Relaxed crystal structures

Hf3N2S (P63/mmc), relaxed in r2SCAN+rVV10:
{"group": "P6_3/mmc", "cell": {"a": 3.225, "c": 17.546}, "sites": [["Hf", "2a", 0, 0, 0], ["Hf", "4f", "1/3", "2/3", 0.1477], ["S", "2b", 0, 0, 0.25], ["N", "4f", "1/3", "2/3", 0.5712]]}

Hf4C3Cl2 (P-3m1), relaxed in r2SCAN+rVV10:
{"group": "P-3m1", "cell": {"a": 3.343, "c": 14.256}, "sites": [["C", "1a", 0, 0, 0], ["Hf", "2d", "1/3", "2/3", 0.088], ["C", "2d", "2/3", "1/3", 0.1904], ["Hf", "2c", 0, 0, 0.2653], ["Cl", "2d", "1/3", "2/3", 0.3922]]}

Hf2Zr2C3Cl2 (P-3m1), relaxed in r2SCAN+rVV10:
{"group": "P-3m1", "cell": {"a": 3.362, "c": 14.319}, "sites": [["C", "1a", 0, 0, 0], ["Hf", "2d", "1/3", "2/3", 0.0879], ["C", "2d", "2/3", "1/3", 0.1875], ["Zr", "2c", 0, 0, 0.2659], ["Cl", "2d", "1/3", "2/3", 0.3932]]}

Hf4CN2S2 (P-3m1), relaxed in PBEsol:
{"group": "P-3m1", "cell": {"a": 3.296, "c": 13.822}, "sites": [["C", "1a", 0, 0, 0], ["Hf", "2d", "1/3", "2/3", 0.0921], ["N", "2d", "2/3", "1/3", 0.1896], ["Hf", "2c", 0, 0, 0.2794], ["S", "2d", "1/3", "2/3", 0.3944]]}

Hf4CN2S2 (P-3m1), relaxed in r2SCAN+rVV10:
{"group": "P-3m1", "cell": {"a": 3.317, "c": 13.859}, "sites": [["C", "1a", 0, 0, 0], ["Hf", "2d", "1/3", "2/3", 0.0917], ["N", "2d", "2/3", "1/3", 0.1902], ["Hf", "2c", 0, 0, 0.2798], ["S", "2d", "1/3", "2/3", 0.3935]]}

Hf4ON4 (I4/m), relaxed in r2SCAN:
{"group": "I4/m", "cell": {"a": 7.073, "c": 4.447}, "sites": [["Hf", "8h", 0.1996, 0.3895, 0], ["N", "8h", 0.3122, 0.1022, 0], ["O", "2b", 0, 0, 0.5]]}

Hf3TaN5 (Cm), relaxed in r2SCAN:
{"group": "Cm", "cell": {"a": 9.951, "b": 4.386, "c": 7.022, "beta": 134.63}, "sites": [["Ta", "2a", 0.395, 0, 0.192], ["Hf", "2a", 0.2027, 0, 0.6079], ["Hf", "2a", 0.6069, 0, 0.8299], ["Hf", "2a", 0.794, 0, 0.4119], ["N", "2a", 0.1044, 0, 0.8043], ["N", "2a", 0.3136, 0, 0.4263], ["N", "2a", 0.898, 0, 0.2198], ["N", "2a", 0.6818, 0, 0.5885], ["N", "2a", 0.4957, 0, 0.0173]]}

Hf4ON4 (Cm), relaxed in r2SCAN+rVV10:
{"group": "Cm", "cell": {"a": 10.662, "b": 3.167, "c": 7.913, "beta": 122.43}, "sites": [["Hf", "2a", 0.2, 0, 0.8], ["Hf", "2a", 0.3947, 0, 0.6162], ["Hf", "2a", 0.5757, 0, 0.3842], ["Hf", "2a", 0.7548, 0, 0.1896], ["N", "2a", -0.0186, 0, 0.4954], ["N", "2a", 0.1764, 0, 0.2983], ["N", "2a", 0.786, 0, 0.6913], ["O", "2a", 0.3631, 0, 0.1147], ["N", "2a", 0.6061, 0, 0.882]]}

Hf4C3F2 (P-3m1), relaxed in r2SCAN+rVV10:
{"group": "P-3m1", "cell": {"a": 3.287, "c": 12.4}, "sites": [["C", "1a", 0, 0, 0], ["Hf", "2d", "1/3", "2/3", 0.102], ["C", "2d", "2/3", "1/3", 0.2212], ["Hf", "2c", 0, 0, 0.3081], ["F", "2d", "1/3", "2/3", 0.4139]]}

Sc2Hf2N2S3 (R-3m), relaxed in r2SCAN:
{"group": "R-3m", "cell": {"a": 3.617, "c": 37.674}, "sites": [["S", "3a", 0, 0, 0], ["Sc", "6c", 0, 0, 0.2952], ["S", "6c", 0, 0, 0.4148], ["Hf", "6c", 0, 0, 0.1329], ["N", "6c", 0, 0, 0.1896]]}

Hf4CN2S2 (R-3m), relaxed in r2SCAN:
{"group": "R-3m", "cell": {"a": 3.505, "c": 37.1}, "sites": [["C", "3a", 0, 0, 0], ["Hf", "6c", 0, 0, 0.3022], ["S", "6c", 0, 0, 0.4119], ["Hf", "6c", 0, 0, 0.2025], ["N", "6c", 0, 0, 0.143]]}
